Relaxed structures: R-3m B13C2(01-15) on I4/mcm Ir3Si(101)

2 cells of B13C2(01-15) on 4 of Ir3Si(101), with [2-1-10] along [11-1]; the film is strained by +1.8% and −4.6% in the plane and +0.8% along its normal. The learned potential PET-MAD placed the film on the substrate, for up to three pairs of terminations. DFT then relaxed up to 6 Å on each side of the interface, with the rest of the substrate held and the rest of the film rigid, and the same atoms of each slab alone.

The interface (130 B, 20 C, 72 Ir and 24 Si atoms), relaxed in r2SCAN+rVV10:
246
Lattice="-2.6138 4.7622 0 -15.6828 -9.5245 0 0 0 36" pbc="T T F"
Ir -14.063 -8.208 6.549
Ir -11.449 -3.446 6.549
Ir -6.222 -3.446 6.549
Ir -3.608 1.316 6.549
Si -15.552 -5.526 6.605
Si -10.324 -5.526 6.605
Si -7.711 -0.764 6.605
Si -2.483 -0.764 6.605
Ir -13.143 -5.507 6.711
Ir -10.529 -0.744 6.711
Ir -5.301 -0.744 6.711
Ir -2.688 4.018 6.711
Ir -16.679 -7.657 6.887
Ir -14.066 -2.895 6.887
Ir -8.838 -2.895 6.887
Ir -6.224 1.867 6.887
Ir -14.711 -6.649 8.612
Ir -12.097 -1.886 8.612
Ir -6.869 -1.886 8.612
Ir -4.255 2.876 8.612
Si -15.684 -8.846 8.736
Si -13.07 -4.084 8.736
Si -7.843 -4.084 8.736
Si -5.229 0.678 8.736
Ir -15.66 -4.081 8.889
Ir -10.432 -4.081 8.889
Ir -7.818 0.681 8.889
Ir -2.591 0.681 8.889
Ir -17.308 -6.274 9.119
Ir -12.081 -6.274 9.119
Ir -9.467 -1.511 9.119
Ir -4.239 -1.511 9.119
Ir -14.015 -5.175 10.725
Ir -8.787 -5.175 10.725
Ir -6.173 -0.413 10.725
Ir -0.946 -0.413 10.725
Ir -15.68 -7.382 11.041
Si -13.078 -7.395 11.018
Ir -13.066 -2.62 11.041
Si -10.464 -2.633 11.018
Ir -7.839 -2.62 11.041
Si -5.237 -2.633 11.018
Ir -5.225 2.142 11.041
Si -2.623 2.13 11.018
Ir -16.646 -4.833 11.304
Ir -11.419 -4.833 11.304
Ir -8.805 -0.07 11.304
Ir -3.577 -0.07 11.304
Ir -14.719 -3.775 12.914
Ir -9.492 -3.775 12.914
Ir -6.878 0.987 12.914
Ir -1.65 0.987 12.914
Si -15.712 -5.965 13.218
Ir -13.046 -5.958 13.198
Si -10.457 -5.978 13.185
Ir -10.431 -1.197 13.201
Si -7.856 -1.201 13.195
Ir -5.209 -1.207 13.178
Si -2.621 -1.214 13.196
Ir -2.597 3.553 13.198
Ir -14.729 -8.145 13.473
Ir -12.076 -3.379 13.499
Ir -6.884 -3.365 13.461
Ir -4.263 1.362 13.512
Ir -16.628 -7.128 15.147
Ir -14.008 -2.326 15.111
Ir -8.8 -2.342 15.133
Ir -6.179 2.416 15.12
Si -15.586 -9.312 15.414
Ir -15.725 -4.523 15.351
Si -12.999 -4.508 15.371
Si -7.766 -4.497 15.409
Ir -7.946 0.239 15.379
Ir -2.6 0.216 15.406
Ir -10.45 -4.503 15.466
Si -5.104 0.286 15.527
Ir -14.043 -6.673 15.596
Ir -6.207 -1.871 15.587
Ir -11.385 -1.832 15.676
Ir -3.53 2.846 15.651
Ir -12.12 -5.674 17.289
Si -5.22 -3.088 17.362
Ir -4.16 -0.985 17.391
Si -13.302 -7.845 17.529
Si -10.569 -3.056 17.469
Si -2.635 1.673 17.507
Ir -17.288 -5.613 17.611
Ir -12.968 -2.975 17.572
Ir -14.622 -5.068 17.691
Ir -7.758 -3.071 17.728
Ir -9.503 -0.902 17.706
Ir -6.88 -0.461 17.705
Ir -5.005 1.638 17.653
Ir -15.7 -7.739 17.774
Ir -1.583 -0.407 17.898
Ir -9.631 -5.099 18.203
B -12.644 -6.642 19.228
B -15.51 -6.138 19.186
B -6.593 -3.931 19.188
B -14.376 -3.512 19.226
B -5.301 -1.019 19.245
B -14.737 -8.906 19.267
B -8.338 -1.78 19.318
B -6.149 0.546 19.324
B -10.724 -3.679 19.506
B -13.507 -1.896 19.542
B -4.505 0.463 19.583
B -4.345 3.696 19.71
B -2.502 3.909 19.729
B -8.983 -3.427 19.765
B -9.994 -1.963 19.841
B -0.726 0.723 19.773
B -13.413 -8.104 19.915
B -6.975 -0.959 19.894
C -11.845 -4.159 20.451
C -15.05 -5.888 20.641
B -12.046 -5.703 20.551
C -5.939 -3.541 20.553
B -13.214 -3.395 20.569
B -4.157 -0.983 20.553
B -5.552 1.497 20.608
C -5.389 3.056 20.575
B -13.606 -6.549 20.705
B -14.776 -4.312 20.745
B -5.704 -1.942 20.662
B -7.108 0.626 20.745
B -8.633 -4.226 21.284
B -10.389 -1.019 21.276
B -1.257 1.446 21.25
B -2.149 2.974 21.256
B -13.348 -1.812 21.364
B -4.234 0.61 21.353
B -13.26 -8.019 21.643
B -6.771 -0.897 21.635
B -16.066 -6.542 21.682
B -11.35 -3.762 21.749
B -9.528 0.552 21.668
B -2.29 -1.356 21.885
B -9.403 -5.682 22.003
B -2.888 1.49 21.996
B -12.435 -6.501 22.073
B -14.158 -3.283 22.077
B -5.061 -0.916 22.055
B -5.943 0.637 22.095
B -15.761 -8.001 22.638
B -17.149 -5.556 22.635
C -16.976 -3.972 22.552
B -7.982 -3.204 22.634
C -7.828 -1.62 22.562
B -9.223 -0.888 22.65
B -9.505 -4.096 22.854
B -10.735 -1.776 22.884
B -1.586 0.635 22.869
B -2.973 3.063 22.861
C -10.886 -3.346 23.018
C -1.708 -0.925 23.079
B -15.858 -6.428 23.495
B -12.82 -5.608 23.491
B -13.688 -4.064 23.501
B -6.697 -4.064 23.493
B -4.552 -1.679 23.488
B -6.291 1.534 23.499
B -9.223 -5.558 23.788
B -2.689 1.586 23.788
B -13.873 -8.365 23.859
B -11.969 -4.058 23.931
B -2.821 -1.677 23.931
B -7.339 -1.222 23.859
B -14.486 -5.542 24.168
B -8.37 -4.001 24.228
B -5.338 -3.161 24.168
B -10.095 -0.78 24.223
B -0.947 1.601 24.223
B -1.836 3.143 24.228
C -12.907 -1.5 24.733
C -3.759 0.881 24.733
B -11.696 -5.543 24.846
B -13.06 -3.077 24.849
B -3.911 -0.696 24.849
B -5.162 1.601 24.846
B -13.229 -6.427 25.049
B -14.601 -3.97 25.027
B -5.453 -1.589 25.027
B -6.694 0.717 25.049
C -13.381 -8.002 25.164
C -6.847 -0.859 25.164
B -17.857 -5.503 25.734
B -11.775 -3.952 25.731
B -8.708 -3.122 25.734
B -9.619 -1.596 25.699
B -2.627 -1.571 25.731
B -0.471 0.786 25.699
B -14.322 -5.434 25.951
B -5.174 -3.053 25.951
B -14.413 -8.727 26.129
B -10.001 -5.762 26.05
B -7.878 -1.584 26.129
B -3.467 1.381 26.05
B -12.622 -5.395 26.369
B -13.475 -3.871 26.386
B -10.401 -3.073 26.39
B -4.327 -1.49 26.386
B -1.253 -0.692 26.39
B -6.087 1.748 26.369
B -15.537 -7.694 27.006
B -9.003 -0.55 27.006
C -15.24 -6.144 27.054
B -16.646 -5.441 27.107
B -7.498 -3.06 27.107
C -8.706 0.999 27.054
B -10.58 -1.473 27.207
B -1.431 0.908 27.207
C -9.348 -5.512 27.331
B -9.114 -3.958 27.285
C -2.813 1.631 27.331
B -2.58 3.185 27.285
B -13.971 -2.931 27.748
B -4.823 -0.55 27.748
B -12.186 -6.218 27.764
B -5.652 0.925 27.764
B -14.265 -8.607 27.926
B -7.73 -1.463 27.926
B -10.471 -6.212 28.224
B -14.198 -6.053 28.182
B -10.242 -2.952 28.234
B -1.094 -0.571 28.234
B -3.937 0.931 28.224
B -7.664 1.091 28.182
B -15.905 -8.633 28.411
B -9.37 -1.489 28.411
B -12.995 -7.625 28.538
B -17.682 -5.253 28.473
B -8.534 -2.872 28.473
B -6.46 -0.482 28.538
B -12.747 -3.013 28.948
B -3.599 -0.632 28.948
C -11.429 -3.665 28.995
C -2.28 -1.284 28.995
B -11.511 -5.158 29.073
B -4.977 1.986 29.073
B -14.381 -3.779 29.238
B -5.233 -1.397 29.238
B -12.951 -6.155 29.466
C -14.049 -5.167 29.48
C -4.901 -2.786 29.48
B -6.417 0.988 29.466

The strained slab of R-3m B13C2(01-15) alone (130 B and 20 C atoms), relaxed in r2SCAN+rVV10:
150
Lattice="-2.6138 4.7622 0 -15.6828 -9.5245 0 0 0 24" pbc="T T F"
B -12.635 -6.665 6.862
B -14.45 -3.299 6.892
B -5.301 -0.918 6.892
B -6.101 0.478 6.862
B -17.395 -4.217 7.198
B -8.247 -1.836 7.198
B -11.089 -6.703 7.262
B -4.555 0.441 7.262
B -13.451 -8.062 7.418
B -6.916 -0.918 7.418
B -8.946 -3.271 7.506
B -2.412 3.872 7.506
B -16.446 -5.761 7.613
B -7.297 -3.38 7.613
B -9.801 -1.871 7.629
B -0.653 0.51 7.629
B -10.604 -3.325 7.671
B -4.069 3.819 7.671
C -11.852 -4.049 8.046
C -5.317 3.094 8.046
B -12.071 -5.613 8.108
B -13.255 -3.318 8.129
B -4.107 -0.937 8.129
B -5.537 1.531 8.108
B -13.692 -6.489 8.232
B -7.158 0.655 8.232
C -15.113 -5.827 8.264
B -14.808 -4.248 8.305
C -5.964 -3.446 8.264
B -5.66 -1.867 8.305
B -10.778 -6.486 8.992
B -8.662 -4.199 8.987
B -10.426 -0.949 8.979
B -4.244 0.657 8.992
B -1.278 1.432 8.979
B -2.127 2.945 8.987
B -13.307 -7.972 9.213
B -6.772 -0.829 9.213
B -16.075 -6.515 9.392
B -6.926 -4.134 9.392
B -11.544 -3.733 9.448
B -2.396 -1.352 9.448
B -12.495 -6.441 9.651
B -9.434 -5.643 9.657
B -14.198 -3.224 9.666
B -5.05 -0.843 9.666
B -5.961 0.703 9.651
B -2.9 1.501 9.657
C -14.369 -8.702 10.185
C -7.835 -1.559 10.185
B -15.774 -7.997 10.299
B -17.173 -5.524 10.337
B -8.024 -3.143 10.337
B -9.239 -0.854 10.299
B -9.54 -4.049 10.531
B -10.766 -1.74 10.537
B -1.618 0.641 10.537
B -3.005 3.094 10.531
C -10.917 -3.308 10.642
C -1.769 -0.927 10.642
B -12.865 -5.57 11.115
B -13.732 -4.016 11.127
B -4.583 -1.635 11.127
B -6.33 1.573 11.115
B -15.885 -6.389 11.182
B -6.737 -4.007 11.182
B -9.252 -5.523 11.434
B -2.717 1.621 11.434
B -13.902 -8.33 11.506
B -7.367 -1.187 11.506
B -11.998 -4.023 11.578
B -2.849 -1.642 11.578
B -14.515 -5.507 11.815
B -5.366 -3.126 11.815
B -8.399 -3.966 11.875
B -10.124 -0.745 11.87
B -0.975 1.636 11.87
B -1.864 3.178 11.875
C -10.322 -6.228 12.38
C -3.788 0.916 12.38
B -11.725 -5.508 12.492
B -13.088 -3.042 12.496
B -3.94 -0.661 12.496
B -5.191 1.635 12.492
B -13.257 -6.392 12.696
B -14.63 -3.935 12.673
B -5.481 -1.554 12.673
B -6.723 0.751 12.696
C -13.41 -7.968 12.811
C -6.875 -0.824 12.811
B -9.647 -1.561 13.346
B -0.499 0.82 13.346
B -17.885 -5.469 13.38
B -11.804 -3.917 13.378
B -8.737 -3.088 13.38
B -2.656 -1.536 13.378
B -14.351 -5.399 13.597
B -5.202 -3.018 13.597
B -10.03 -5.728 13.697
B -3.495 1.416 13.697
B -14.441 -8.692 13.776
B -7.907 -1.549 13.776
B -12.65 -5.36 14.016
B -13.503 -3.837 14.032
B -10.43 -3.038 14.037
B -4.355 -1.455 14.032
B -1.281 -0.657 14.037
B -6.116 1.783 14.016
B -15.566 -7.659 14.652
C -15.269 -6.109 14.701
B -9.031 -0.516 14.652
C -8.734 1.034 14.701
B -16.675 -5.406 14.754
B -7.527 -3.025 14.754
B -9.143 -3.923 14.932
B -10.608 -1.438 14.854
B -1.46 0.943 14.854
B -2.608 3.22 14.932
C -9.376 -5.478 14.978
C -2.842 1.666 14.978
B -12.215 -6.183 15.411
B -14 -2.896 15.395
B -4.852 -0.515 15.395
B -5.68 0.96 15.411
B -14.293 -8.572 15.573
B -7.759 -1.429 15.573
B -14.227 -6.018 15.829
B -7.692 1.126 15.829
B -10.5 -6.177 15.87
B -10.271 -2.917 15.88
B -1.122 -0.536 15.88
B -3.965 0.966 15.87
B -15.933 -8.598 16.058
B -17.71 -5.219 16.119
B -8.562 -2.837 16.119
B -9.399 -1.454 16.058
B -13.023 -7.59 16.184
B -6.489 -0.447 16.184
C -11.457 -3.63 16.642
B -12.776 -2.978 16.595
C -2.309 -1.249 16.642
B -3.628 -0.597 16.595
B -11.54 -5.123 16.72
B -5.005 2.021 16.72
B -14.409 -3.744 16.885
B -5.261 -1.363 16.885
B -12.98 -6.12 17.112
C -14.078 -5.133 17.127
C -4.929 -2.751 17.127
B -6.445 1.023 17.112

The interface (130 B, 20 C, 72 Ir and 24 Si atoms), relaxed in r2SCAN+rVV10:
246
Lattice="-2.6138 4.7622 0 -15.6828 -9.5245 0 0 0 35.84" pbc="T T F"
Ir -14.063 -8.208 6.583
Si -15.552 -5.526 6.639
Si -10.324 -5.526 6.639
Ir -11.449 -3.446 6.583
Ir -6.222 -3.446 6.583
Si -7.711 -0.764 6.639
Si -2.483 -0.764 6.639
Ir -3.608 1.316 6.583
Ir -13.143 -5.507 6.744
Ir -10.529 -0.744 6.744
Ir -5.301 -0.744 6.744
Ir -2.688 4.018 6.744
Ir -16.679 -7.657 6.921
Ir -14.066 -2.895 6.921
Ir -8.838 -2.895 6.921
Ir -6.224 1.867 6.921
Ir -14.711 -6.649 8.646
Ir -12.097 -1.886 8.646
Ir -6.869 -1.886 8.646
Ir -4.255 2.876 8.646
Si -15.684 -8.846 8.769
Si -13.07 -4.084 8.769
Si -7.843 -4.084 8.769
Si -5.229 0.678 8.769
Ir -15.66 -4.081 8.923
Ir -10.432 -4.081 8.923
Ir -7.818 0.681 8.923
Ir -2.591 0.681 8.923
Ir -17.308 -6.274 9.153
Ir -12.081 -6.274 9.153
Ir -9.467 -1.511 9.153
Ir -4.239 -1.511 9.153
Ir -14.015 -5.175 10.759
Ir -8.787 -5.175 10.759
Ir -6.173 -0.413 10.759
Ir -0.946 -0.413 10.759
Ir -15.68 -7.382 11.074
Si -13.078 -7.395 11.052
Ir -13.066 -2.62 11.074
Si -10.464 -2.633 11.052
Ir -7.839 -2.62 11.074
Si -5.237 -2.633 11.052
Ir -5.225 2.142 11.074
Si -2.623 2.13 11.052
Ir -16.646 -4.833 11.337
Ir -11.419 -4.833 11.337
Ir -8.805 -0.07 11.337
Ir -3.577 -0.07 11.337
Ir -14.719 -3.775 12.948
Ir -9.492 -3.775 12.948
Ir -6.878 0.987 12.948
Ir -1.65 0.987 12.948
Si -15.674 -5.987 13.213
Ir -13.068 -5.962 13.21
Si -10.443 -5.976 13.211
Si -7.866 -1.237 13.241
Ir -5.264 -1.22 13.229
Si -2.604 -1.189 13.213
Ir -2.593 3.566 13.217
Ir -10.449 -1.216 13.263
Ir -14.711 -8.166 13.523
Ir -12.09 -3.387 13.543
Ir -4.272 1.394 13.485
Ir -6.872 -3.418 13.571
Ir -16.629 -7.116 15.133
Ir -14.036 -2.289 15.124
Ir -6.2 2.435 15.073
Ir -8.793 -2.351 15.213
Si -5.251 0.186 15.317
Ir -2.633 0.217 15.274
Si -12.97 -4.538 15.424
Si -15.644 -9.312 15.451
Si -7.783 -4.565 15.468
Ir -15.73 -4.549 15.464
Ir -10.454 -4.522 15.53
Ir -7.794 0.18 15.499
Ir -14.052 -6.657 15.648
Ir -3.475 2.817 15.663
Ir -6.185 -2.012 15.81
Ir -11.407 -1.927 15.804
Ir -4.212 -0.892 17.214
Si -15.743 -3.223 17.45
Ir -5.183 1.656 17.376
Ir -12.157 -5.744 17.465
Ir -13.278 -3.24 17.529
Ir -15.51 -7.993 17.605
Ir -17.378 -5.917 17.616
Si -10.385 -3.11 17.616
Ir -9.388 -0.896 17.573
Ir -1.663 -0.424 17.638
Si -8.199 1.275 17.641
Ir -7.926 -3.203 17.736
Ir -14.772 -5.414 17.978
Si -2.93 1.576 18.027
Ir -9.537 -5.443 18.058
Ir -6.697 -0.628 18.179
B -16.115 -6.658 19.053
B -12.214 -2.678 19.238
C -4.865 -2.728 19.195
B -4.747 -1.189 19.257
B -3.108 -0.303 19.332
B -6.121 1.29 19.272
B -11.194 -4.954 19.375
B -4.57 2.232 19.444
B -12.831 -5.888 19.515
B -14.004 -3.904 19.525
C -10.901 -3.422 19.485
C -1.754 -1.021 19.6
B -15.484 -8.249 19.908
B -17.236 -5.123 19.895
B -8.106 -2.761 19.873
B -9.018 -1.206 19.852
C -14.139 -5.339 20.061
B -5.928 -0.248 20.136
B -9.923 -5.963 20.167
B -3.414 1.214 20.243
B -12.41 -7.447 20.322
B -5.618 -3.1 20.37
B -9.821 -2.726 20.383
B -0.652 -0.29 20.419
B -7.364 -1.217 20.498
B -13.836 -8.367 20.57
B -13.342 -2.746 20.736
B -4.245 -0.323 20.728
B -5.131 1.198 20.746
B -11.61 -5.983 20.771
C -8.895 -5.278 21.159
C -2.328 1.901 21.189
B -8.713 -3.701 21.278
B -10.109 -1.236 21.275
B -0.922 1.187 21.3
B -2.148 3.482 21.3
B -15.026 -7.379 21.414
C -14.789 -5.774 21.351
B -16.25 -5.155 21.411
B -7.188 -2.8 21.426
B -8.605 -0.321 21.44
C -8.402 1.232 21.695
B -3.844 -1.23 22.142
B -12.093 -5.164 22.183
B -12.956 -3.617 22.155
B -9.969 -2.802 22.155
B -0.782 -0.381 22.191
B -5.59 1.993 22.163
B -13.936 -8.418 22.367
B -7.451 -1.28 22.352
B -9.381 -5.616 22.48
B -13.821 -5.146 22.534
B -2.839 1.542 22.49
B -4.701 -2.779 22.602
B -15.665 -8.385 22.82
B -17.391 -5.217 22.826
B -11.308 -3.675 22.831
B -8.303 -2.863 22.824
B -9.19 -1.298 22.814
B -2.174 -1.275 22.827
C -6.409 -0.595 23.345
C -12.907 -7.727 23.363
B -12.748 -6.14 23.503
B -14.121 -3.69 23.496
B -4.991 -1.307 23.502
B -6.215 0.999 23.503
B -11.218 -5.248 23.708
B -12.597 -2.792 23.699
B -3.463 -0.41 23.698
B -4.689 1.902 23.693
C -12.435 -1.211 23.792
C -3.287 1.17 23.792
B -16.153 -7.637 24.302
B -17.049 -6.092 24.299
B -7.901 -3.711 24.299
B -9.619 -0.493 24.302
B -14.011 -5.252 24.355
B -4.863 -2.87 24.355
B -11.496 -3.766 24.595
B -2.348 -1.385 24.595
B -13.381 -8.102 24.666
B -8.751 -5.266 24.738
B -6.846 -0.959 24.666
B -2.216 1.878 24.738
B -15.37 -6.152 24.96
B -6.221 -3.771 24.96
B -12.364 -5.329 25.07
B -13.242 -3.768 25.05
B -4.094 -1.387 25.05
B -5.83 1.814 25.07
C -10.407 -3.054 25.509
C -1.259 -0.673 25.509
B -9.035 -3.795 25.639
B -10.266 -1.488 25.628
B -1.117 0.893 25.628
B -2.501 3.348 25.639
B -15.271 -7.749 25.845
B -16.654 -5.272 25.814
B -7.505 -2.891 25.814
B -8.736 -0.606 25.845
C -16.482 -3.696 25.982
C -7.334 -1.315 25.982
B -8.932 -5.394 26.524
B -13.717 -2.992 26.528
B -4.569 -0.611 26.528
B -2.397 1.75 26.524
B -12.011 -6.187 26.55
B -5.476 0.957 26.55
B -15.548 -6.268 26.719
B -6.4 -3.887 26.719
B -10.954 -3.436 26.773
B -1.806 -1.054 26.773
B -12.84 -7.733 26.986
B -6.305 -0.59 26.986
B -16.416 -7.85 27.195
B -17.274 -6.33 27.16
B -8.126 -3.949 27.16
B -12.894 -1.484 27.202
B -9.882 -0.707 27.195
B -3.746 0.897 27.202
B -13.228 -6.245 27.938
C -14.647 -5.58 27.871
B -14.355 -4.024 27.879
C -5.498 -3.199 27.871
B -5.206 -1.643 27.879
B -6.693 0.898 27.938
B -12.772 -3.102 28.042
B -3.624 -0.721 28.042
B -11.577 -5.349 28.076
C -11.36 -3.792 28.141
B -5.042 1.795 28.076
C -4.825 3.351 28.141
B -16.028 -5.746 28.487
B -6.88 -3.365 28.487
B -15.934 -8.731 28.626
B -17.612 -5.441 28.632
B -8.464 -3.06 28.632
B -10.186 -2.987 28.618
B -9.399 -1.588 28.626
B -1.037 -0.606 28.618
B -13.014 -7.823 28.792
B -6.479 -0.68 28.792
B -13.225 -1.709 28.892
B -4.077 0.673 28.892
B -16.966 -3.961 28.957
B -7.818 -1.58 28.957
B -12.178 -6.421 29.299
B -13.992 -3.078 29.273
B -4.844 -0.697 29.273
B -5.643 0.723 29.299

The strained slab of R-3m B13C2(01-15) alone (130 B and 20 C atoms), relaxed in r2SCAN+rVV10:
150
Lattice="-2.6138 4.7622 0 -15.6828 -9.5245 0 0 0 24" pbc="T T F"
B -5.957 1.063 6.838
C -4.315 -2.596 6.901
B -4.716 -1.187 6.997
C -10.992 -3.531 7.271
B -3.159 -0.544 7.335
B -4.625 2.17 7.279
C -4.398 3.655 7.319
B -15.713 -6.44 7.353
B -11.392 -4.965 7.42
B -12.127 -2.678 7.394
B -12.928 -5.899 7.476
B -15.451 -8.265 7.731
C -14.412 -5.562 7.684
B -17.12 -5.272 7.756
B -14.553 -4.086 7.827
B -5.972 -0.393 7.778
B -8.091 -2.774 7.895
B -8.915 -1.369 7.914
B -12.532 -7.417 8.014
B -10.107 -6.05 8.107
B -9.802 -2.844 8.101
B -3.219 4.382 8.062
B -3.52 1.069 8.248
B -7.109 1.419 8.29
B -7.286 -1.351 8.38
B -16.448 -3.786 8.472
B -11.683 -6.107 8.645
B -13.524 -2.87 8.57
B -4.345 -0.427 8.63
B -5.214 1.041 8.595
C -8.914 -5.408 8.991
C -2.339 1.784 8.978
B -8.695 -3.842 9.079
B -10.126 -1.344 9.102
B -0.925 1.041 9.083
B -2.197 3.37 9.103
B -7.067 -2.937 9.239
B -15.055 -7.568 9.31
C -14.896 -5.975 9.285
B -8.559 -0.416 9.304
C -8.257 1.148 9.277
B -16.329 -5.305 9.355
B -12.18 -5.243 10.012
B -13.044 -3.768 9.978
B -9.971 -2.929 9.97
B -3.907 -1.346 9.995
B -0.86 -0.522 9.953
B -5.667 1.898 9.99
B -7.454 -1.452 10.216
B -16.618 -3.823 10.256
B -12.049 -0.994 10.296
B -2.821 1.38 10.3
B -13.888 -5.295 10.367
B -7.372 1.854 10.425
B -11.37 -3.8 10.635
B -8.29 -2.994 10.627
B -9.19 -1.436 10.635
B -4.84 3.359 10.627
B -15.723 -8.559 10.656
B -17.492 -5.356 10.68
C -12.952 -7.856 11.198
C -6.426 -0.71 11.181
B -12.796 -6.278 11.315
B -14.178 -3.83 11.326
B -5.038 -1.436 11.341
B -6.257 0.87 11.32
B -11.262 -5.376 11.517
B -12.654 -2.927 11.518
B -3.504 -0.546 11.533
B -4.725 1.77 11.51
C -12.485 -1.351 11.608
C -3.337 1.03 11.608
B -16.203 -7.777 12.118
B -17.099 -6.233 12.115
B -7.951 -3.852 12.115
B -9.669 -0.634 12.118
B -14.061 -5.392 12.171
B -7.526 1.751 12.171
B -11.546 -3.907 12.411
B -5.012 3.236 12.411
B -16.044 -3.481 12.483
B -6.896 -1.1 12.483
B -11.414 -0.644 12.554
B -2.266 1.737 12.554
B -15.419 -6.292 12.776
B -8.885 0.851 12.776
B -12.414 -5.47 12.886
B -13.292 -3.909 12.866
B -4.144 -1.527 12.866
B -5.88 1.673 12.886
C -10.457 -3.195 13.326
C -3.923 3.948 13.326
B -10.315 -1.628 13.444
B -1.167 0.753 13.444
B -9.085 -3.936 13.456
B -2.55 3.207 13.456
B -16.703 -5.413 13.631
B -7.555 -3.032 13.631
B -15.321 -7.89 13.661
B -8.786 -0.747 13.661
C -16.532 -3.837 13.799
C -7.384 -1.456 13.799
B -13.767 -3.133 14.344
B -11.596 -0.772 14.34
B -4.618 -0.751 14.344
B -2.447 1.609 14.34
B -12.06 -6.327 14.366
B -5.526 0.816 14.366
B -15.598 -6.408 14.535
B -9.064 0.735 14.535
B -11.004 -3.576 14.589
B -4.47 3.567 14.589
B -15.504 -3.112 14.802
B -6.355 -0.731 14.802
B -16.466 -7.991 15.011
B -17.324 -6.47 14.976
B -8.176 -4.089 14.976
B -12.944 -1.624 15.018
B -9.931 -0.848 15.011
B -3.796 0.757 15.018
C -14.696 -5.72 15.687
B -14.404 -4.165 15.696
C -5.548 -3.339 15.687
B -5.256 -1.784 15.696
B -13.278 -6.386 15.755
B -6.743 0.757 15.755
B -11.626 -5.489 15.893
B -12.822 -3.243 15.858
B -3.673 -0.862 15.858
B -5.092 1.654 15.893
C -11.41 -3.933 15.957
C -4.875 3.211 15.957
B -16.078 -5.887 16.304
B -6.929 -3.506 16.304
B -15.984 -8.872 16.442
B -17.662 -5.582 16.448
B -8.514 -3.201 16.448
B -10.236 -3.127 16.434
B -9.449 -1.728 16.442
B -3.701 4.016 16.434
B -15.678 -3.202 16.608
B -6.529 -0.821 16.608
B -13.275 -1.849 16.708
B -4.127 0.532 16.708
B -17.016 -4.101 16.773
B -7.867 -1.72 16.773
B -12.228 -6.561 17.115
B -14.042 -3.218 17.089
B -4.893 -0.837 17.089
B -5.693 0.582 17.115
